Relaxed point defects in NiPd4 (I4/mmm)

Each is one defect in a periodic cell, named by the atoms that it adds and removes. Nearby atoms may have rearranged, and its site needn't be the most stable one. Unless it was free, the lattice is the bulk crystal's, which may come from another functional.

One Ni vacancy (Ni11Pd48, net moment 25.1 μB), relaxed in r2SCAN:
59
Lattice="5.4911 8.2366 0 5.4911 -8.2366 0 -1.3728 4.1183 -9.3908" pbc="T T T"
Ni 1.381 6.867 -9.389
Pd 5.472 -2.766 -7.761
Pd -0.018 2.773 -7.762
Pd 8.259 2.77 -7.762
Pd 8.261 5.466 -7.768
Pd 2.751 -0.006 -7.7
Pd 5.503 -0.007 -7.693
Pd 2.746 2.745 -7.704
Pd 5.497 2.744 -7.69
Pd 2.746 5.495 -7.692
Pd 5.503 5.497 -7.678
Pd 2.754 8.244 -7.702
Pd 5.499 8.247 -7.702
Pd 4.114 -4.12 -5.721
Pd 4.118 -1.389 -5.709
Pd 6.864 -1.376 -5.694
Pd 1.366 1.377 -5.699
Pd 4.118 1.367 -5.691
Pd 6.878 1.379 -5.695
Pd 1.355 4.117 -5.705
Pd 4.113 4.119 -5.686
Pd 6.878 4.12 -5.697
Pd 4.125 6.875 -5.688
Pd 6.872 6.862 -5.697
Pd 4.124 9.623 -5.707
Pd 5.485 -5.505 -3.683
Pd 5.485 -2.756 -3.702
Pd 2.737 -2.743 -3.694
Pd 2.732 -0.001 -3.693
Pd 5.497 -0.001 -3.705
Pd 8.255 0.002 -3.686
Pd 2.732 2.739 -3.696
Pd 8.244 2.741 -3.692
Pd 5.491 2.752 -3.7
Pd 2.745 5.495 -3.696
Pd 5.491 5.508 -3.682
Pd 5.495 8.238 -3.67
Pd 4.111 -4.128 -1.689
Pd 6.856 -4.126 -1.689
Pd 4.106 -1.379 -1.713
Pd 6.864 -1.377 -1.698
Pd 4.113 1.375 -1.701
Pd 6.863 1.374 -1.686
Pd 4.106 4.125 -1.698
Pd 6.859 4.125 -1.691
Pd 1.348 -1.348 -1.623
Pd 1.351 1.348 -1.629
Pd 9.627 1.346 -1.629
Pd 4.137 6.884 -1.63
Ni 5.493 -5.464 0
Ni 2.753 -2.747 0
Ni 5.492 -2.738 0
Ni 8.229 -2.748 -0.001
Ni 2.781 0.003 0.001
Ni 5.491 0 0
Ni 8.201 -0.003 -0.001
Ni 5.49 2.738 0
Ni 8.229 2.747 0
Ni 5.489 5.464 0
